Relaxed structures: P63/mcm Y5Si3(0001) on R-3m PdCoO2(0001)

1 cell of Y5Si3(0001) on 9 of PdCoO2(0001), with [2-1-10] along [1-210]; the film is strained by +0.2% and +0.2% in the plane and −0.1% along its normal. The learned potential PET-MAD placed the film on the substrate, for up to three pairs of terminations. DFT then relaxed up to 6 Å on each side of the interface, with the rest of the substrate held and the rest of the film rigid, and the same atoms of each slab alone.

The interface (18 Co, 36 O, 18 Pd, 12 Si and 20 Y atoms), relaxed in r2SCAN+rVV10:
104
Lattice="8.4511 0 0 -4.2255 7.3188 0 0 0 35.84" pbc="T T F"
Pd 0.01 0.014 6.772
Pd 2.827 0.014 6.772
Pd 5.644 0.014 6.772
Pd -1.399 2.454 6.772
Pd 1.418 2.454 6.772
Pd 4.235 2.454 6.772
Pd -2.807 4.893 6.772
Pd 0.01 4.893 6.772
Pd 2.827 4.893 6.772
O -0.002 0.003 8.836
O 2.815 0.003 8.836
O 5.632 0.003 8.836
O -1.411 2.442 8.836
O 1.406 2.442 8.836
O 4.223 2.442 8.836
O -2.819 4.882 8.836
O -0.002 4.882 8.836
O 2.815 4.882 8.836
Co 1.405 0.815 9.775
Co 4.223 0.815 9.775
Co 7.04 0.815 9.775
Co -0.003 3.255 9.775
Co 2.814 3.255 9.775
Co 5.631 3.255 9.775
Co -1.412 5.695 9.775
Co 1.405 5.695 9.775
Co 4.223 5.695 9.775
O -0.003 1.629 10.73
O 2.814 1.629 10.73
O 5.632 1.629 10.73
O -1.411 4.068 10.73
O 1.406 4.068 10.73
O 4.223 4.068 10.73
O -2.82 6.508 10.73
O -0.003 6.508 10.73
O 2.814 6.508 10.73
Pd -0.006 1.624 12.725
Pd 2.815 1.625 12.723
Pd 5.631 1.627 12.732
Pd -1.416 4.066 12.723
Pd 1.405 4.067 12.717
Pd 4.226 4.067 12.726
Pd -2.82 6.506 12.726
Pd -0.004 6.511 12.726
Pd 2.817 6.51 12.722
O -0.011 1.614 14.738
O 2.819 1.611 14.735
O -1.433 4.069 14.735
O 1.402 4.068 14.716
O 4.234 4.071 14.739
O -2.822 6.507 14.748
O -0.018 6.519 14.74
O 2.82 6.522 14.733
O 5.628 1.628 14.762
Co 1.408 2.425 15.663
Co 4.206 2.444 15.685
Co -1.407 2.451 15.685
Co -2.822 4.898 15.705
Co -0.025 4.884 15.665
Co 2.821 4.895 15.663
Co -4.218 7.312 15.702
Co -1.431 7.314 15.706
Co 1.405 7.308 15.684
O 0.002 3.225 16.672
O 2.832 3.277 16.673
O 1.374 5.702 16.672
O 4.197 0.731 16.77
O 1.385 0.808 16.753
O 7.121 0.835 16.767
O 5.566 3.313 16.773
O -1.414 5.712 16.758
O 4.235 5.687 16.752
Y 5.633 1.617 18.117
Y 1.401 4.068 18.09
Y 4.699 4.731 18.739
Y 0.352 0.877 18.764
Y -0.823 6.574 18.765
Si -1.166 3.648 19.845
Si 2.331 6.48 19.848
Si 3.037 2.039 19.858
Y 5.649 1.624 21.296
Y 1.398 4.075 21.285
Y 2.459 1.011 22.857
Y -1.776 4.67 22.864
Y 3.522 6.487 22.866
Si -0.264 2.071 23.018
Si 3.96 3.606 22.993
Si 0.516 6.503 23.018
Y 5.628 1.621 24.538
Y 1.403 4.06 24.537
Y 0.356 0.997 26.099
Si 3.056 2.039 26.125
Si -1.169 3.642 26.122
Y 4.581 4.686 26.101
Y -0.725 6.5 26.101
Si 2.329 6.5 26.121
Y 5.63 1.619 27.807
Y 1.402 4.06 27.808
Si -0.178 1.917 29.047
Si 4.048 3.76 29.043
Si 0.337 6.498 29.048
Y 2.539 1.151 29.126
Y -1.686 4.533 29.129
Y 3.355 6.498 29.126

The strained slab of P63/mcm Y5Si3(0001) alone (12 Si and 20 Y atoms), relaxed in r2SCAN+rVV10:
32
Lattice="8.4511 0 0 -4.2255 7.3188 0 0 0 24" pbc="T T F"
Y 5.655 1.595 6.488
Y 1.364 4.064 6.489
Si 3.076 2.08 7.896
Si -1.147 3.595 7.92
Si 2.271 6.5 7.913
Y 0.341 1.034 8.277
Y 4.553 4.64 8.296
Y -0.69 6.508 8.275
Y 5.637 1.623 9.638
Y 1.402 4.076 9.637
Si -0.257 2.058 11.229
Si 3.978 3.645 11.242
Si 0.497 6.503 11.231
Y 2.447 0.993 11.312
Y -1.782 4.707 11.322
Y 3.554 6.506 11.326
Y 5.626 1.62 12.86
Y 1.401 4.059 12.859
Y 0.353 0.996 14.422
Si 3.053 2.039 14.447
Si -1.171 3.642 14.444
Y 4.578 4.685 14.423
Y -0.728 6.499 14.423
Si 2.327 6.499 14.443
Y 5.628 1.618 16.13
Y 1.4 4.059 16.13
Y 2.537 1.151 17.449
Si -0.18 1.916 17.369
Si 4.046 3.759 17.365
Si 0.334 6.498 17.37
Y 3.352 6.497 17.449
Y -1.689 4.532 17.452

The interface (18 Co, 36 O, 18 Pd, 12 Si and 20 Y atoms), relaxed in r2SCAN+rVV10:
104
Lattice="8.4511 0 0 -4.2255 7.3188 0 0 0 38.4" pbc="T T F"
Pd 0.01 0.014 7.289
Pd 2.827 0.014 7.289
Pd 5.644 0.014 7.289
Pd -1.399 2.454 7.289
Pd 1.418 2.454 7.289
Pd 4.235 2.454 7.289
Pd -2.807 4.893 7.289
Pd 0.01 4.893 7.289
Pd 2.827 4.893 7.289
O -0.002 0.003 9.354
O 2.815 0.003 9.354
O 5.632 0.003 9.354
O -1.411 2.442 9.354
O 1.406 2.442 9.354
O 4.223 2.442 9.354
O -2.819 4.882 9.354
O -0.002 4.882 9.354
O 2.815 4.882 9.354
Co 1.405 0.815 10.292
Co 4.223 0.815 10.292
Co 7.04 0.815 10.292
Co -0.003 3.255 10.292
Co 2.814 3.255 10.292
Co 5.631 3.255 10.292
Co -1.412 5.695 10.292
Co 1.405 5.695 10.292
Co 4.223 5.695 10.292
O -0.003 1.629 11.248
O 2.814 1.629 11.248
O 5.632 1.629 11.248
O -1.411 4.068 11.248
O 1.406 4.068 11.248
O 4.223 4.068 11.248
O -2.82 6.508 11.248
O -0.003 6.508 11.248
O 2.814 6.508 11.248
Pd -0.001 1.631 13.239
Pd 2.815 1.628 13.238
Pd 5.636 1.625 13.242
Pd -1.412 4.067 13.245
Pd 1.406 4.073 13.242
Pd 4.225 4.065 13.239
Pd -2.825 6.503 13.242
Pd -0.007 6.506 13.238
Pd 2.814 6.508 13.238
O -0.002 1.633 15.247
O 2.811 1.63 15.246
O 4.221 4.063 15.248
O -0.011 6.51 15.246
O 2.811 6.508 15.247
O 5.636 1.619 15.255
O -1.415 4.067 15.262
O 1.408 4.08 15.254
O -2.836 6.505 15.254
Co 2.805 0.012 16.197
Co 8.432 0.007 16.196
Co 1.412 2.443 16.199
Co 4.214 2.433 16.199
Co 7.049 2.423 16.199
Co 0.004 4.902 16.197
Co 2.821 4.89 16.197
Co 5.605 4.881 16.198
Co 1.405 7.307 16.196
O 1.404 0.814 17.201
O 4.219 0.816 17.199
O 0.063 3.299 17.246
O 2.81 3.254 17.202
O -1.485 5.735 17.243
O 1.433 5.675 17.25
O 4.223 5.731 17.25
O 7.006 0.797 17.251
O 5.632 3.17 17.252
Y -1.412 4.078 18.647
Y 5.484 1.101 18.943
Y 1.943 4.217 18.951
Y -3.232 6.913 18.956
Si 0.018 1.949 20.418
Si 4.465 3.91 20.407
Si -0.294 6.399 20.407
Y 2.82 1.642 21.582
Y -1.424 4.099 21.777
Y -0.341 1.077 23.349
Y 3.875 4.661 23.354
Y 0.654 6.519 23.354
Si 5.357 2.077 23.543
Si 1.162 3.642 23.524
Si -2.324 6.544 23.54
Y 2.806 1.647 25.03
Y -1.419 4.086 25.029
Y 5.993 1.001 26.582
Si 0.202 2.083 26.634
Si 4.49 3.686 26.636
Y 1.771 4.728 26.581
Y -3.569 6.528 26.582
Si -0.493 6.491 26.634
Y 2.807 1.646 28.095
Y -1.42 4.084 28.343
Y -0.416 1.074 29.59
Y 3.925 4.721 29.59
Y 0.686 6.462 29.593
Si 5.257 2.001 29.735
Si 1.271 3.587 29.737
Si -2.335 6.66 29.732
Y 2.805 1.646 31.192

The strained slab of P63/mcm Y5Si3(0001) alone (12 Si and 20 Y atoms), relaxed in r2SCAN+rVV10:
32
Lattice="8.4511 0 0 -4.2255 7.3188 0 0 0 25.6" pbc="T T F"
Y -1.43 4.098 6.583
Si 0.107 2.137 8.021
Si 4.571 3.746 8.052
Si -0.496 6.402 8.053
Y 5.893 1.048 8.233
Y 1.775 4.634 8.249
Y -3.483 6.601 8.238
Y 2.808 1.655 9.496
Y -1.419 4.086 9.716
Si 5.344 2.075 11.193
Si 1.181 3.658 11.198
Y 3.855 4.735 11.246
Si -2.327 6.556 11.185
Y -0.38 1.023 11.251
Y 0.724 6.531 11.252
Y 2.806 1.654 12.804
Y -1.419 4.093 12.802
Y 5.993 1.008 14.355
Si 0.202 2.089 14.407
Si 4.49 3.692 14.409
Y 1.771 4.734 14.354
Y -3.569 6.535 14.355
Si -0.493 6.497 14.408
Y 2.807 1.652 15.868
Y -1.42 4.09 16.117
Y -0.416 1.08 17.363
Y 3.925 4.728 17.364
Y 0.686 6.468 17.366
Si 5.257 2.007 17.508
Si 1.271 3.594 17.511
Si -2.335 6.667 17.505
Y 2.805 1.653 18.965

The interface (18 Co, 36 O, 18 Pd, 12 Si and 20 Y atoms), relaxed in r2SCAN+rVV10:
104
Lattice="8.4511 0 0 -4.2255 7.3188 0 0 0 35.84" pbc="T T F"
O 1.41 0.821 6.665
O 4.226 0.821 6.665
O 7.044 0.821 6.665
O 0.001 3.26 6.665
O 2.818 3.26 6.665
O 5.635 3.26 6.665
O -1.408 5.7 6.665
O 1.409 5.7 6.665
O 4.226 5.7 6.665
Co 0 1.634 7.532
Co 2.817 1.634 7.532
Co 5.634 1.634 7.532
Co -1.409 4.073 7.532
Co 1.408 4.073 7.532
Co 4.226 4.073 7.532
Co -2.817 6.513 7.532
Co 0 6.513 7.532
Co 2.817 6.513 7.532
O 0.001 0.007 8.518
O 2.818 0.007 8.518
O 5.636 0.007 8.518
O -1.407 2.447 8.518
O 1.41 2.447 8.518
O 4.227 2.447 8.518
O -2.816 4.886 8.518
O 0.001 4.886 8.518
O 2.818 4.886 8.518
Pd 0.003 0.003 10.482
Pd 2.82 0.003 10.482
Pd 5.637 0.003 10.482
Pd -1.406 2.442 10.482
Pd 1.411 2.442 10.482
Pd 4.228 2.442 10.482
Pd -2.814 4.882 10.482
Pd 0.003 4.882 10.482
Pd 2.82 4.882 10.482
O 0.009 0.002 12.474
O 2.817 0.002 12.48
O 1.419 2.43 12.469
O 4.23 2.441 12.479
O 7.031 2.441 12.467
O 0.007 4.892 12.469
O 2.817 4.884 12.476
O 5.635 4.874 12.477
O 1.408 7.317 12.477
Co 1.414 0.813 13.44
Co 4.227 0.813 13.439
Co 7.04 0.814 13.426
Co 5.634 3.25 13.441
Co 0.002 3.254 13.405
Co 2.822 3.251 13.433
Co -1.405 5.695 13.434
Co 1.409 5.698 13.439
Co 4.228 5.693 13.437
O -0.01 1.641 14.363
O 2.831 1.636 14.406
O 5.638 1.611 14.405
O -1.39 4.064 14.37
O 1.405 4.054 14.368
O 4.209 4.076 14.407
O -2.812 6.484 14.407
O -0.01 6.51 14.407
O 2.837 6.523 14.399
Pd 0.302 1.659 16.44
Pd 1.236 4.344 16.446
Pd -1.552 3.786 16.456
Pd 2.918 6.626 16.546
Pd 2.888 1.593 16.578
Pd 5.546 1.583 16.58
Pd 4.079 4.105 16.559
Pd -2.79 6.38 16.552
Pd -0.014 6.61 16.587
Si 1.604 0.499 18.317
Si 5.27 3.255 18.32
Si 1.599 6.026 18.309
Y 7.38 1.454 18.62
Y 2.089 3.233 18.619
Y -1.014 5.083 18.63
Y 4.239 0.805 19.505
Y 4.23 5.71 19.475
Si 6.796 0.38 21.41
Y 1.056 1.437 21.449
Si 3.35 3.262 21.404
Si -1.662 6.153 21.416
Y 6.352 3.269 21.451
Y 1.072 5.096 21.454
Y 4.236 0.824 22.962
Y 4.236 5.704 22.963
Y 7.426 1.47 24.529
Y 2.082 3.263 24.529
Y -1.025 5.057 24.53
Si 1.666 0.399 24.589
Si 5.154 3.265 24.585
Si 1.665 6.126 24.586
Y 4.24 0.823 26.141
Y 4.236 5.701 26.14
Y 1.045 1.471 27.572
Y 6.392 3.263 27.582
Y 1.045 5.058 27.577
Si 6.756 0.307 27.819
Si 3.422 3.261 27.828
Si -1.696 6.215 27.82
Y 4.233 0.817 29.274
Y 4.237 5.714 29.274

The strained slab of P63/mcm Y5Si3(0001) alone (12 Si and 20 Y atoms), relaxed in r2SCAN+rVV10:
32
Lattice="8.4511 0 0 -4.2255 7.3188 0 0 0 24" pbc="T T F"
Y 7.339 1.323 6.514
Y 2.259 3.276 6.518
Y -1.108 5.219 6.519
Si 1.603 0.513 6.588
Si 5.279 3.27 6.588
Si 1.607 6.034 6.625
Y 4.229 0.84 7.821
Y 4.249 5.707 7.821
Si 6.796 0.383 9.544
Y 1.049 1.472 9.535
Y 6.387 3.269 9.536
Si 3.348 3.279 9.564
Y 1.054 5.076 9.557
Si -1.649 6.164 9.563
Y 4.239 0.835 11.14
Y 4.239 5.714 11.141
Y 7.429 1.48 12.707
Y 2.086 3.274 12.707
Y -1.021 5.068 12.708
Si 1.67 0.409 12.767
Si 5.157 3.276 12.763
Si 1.669 6.137 12.764
Y 4.244 0.834 14.319
Y 4.239 5.712 14.318
Y 1.049 1.482 15.749
Y 6.396 3.274 15.76
Y 1.049 5.068 15.755
Si 6.76 0.318 15.997
Si 3.425 3.272 16.006
Si -1.692 6.226 15.998
Y 4.237 0.828 17.452
Y 4.24 5.725 17.452
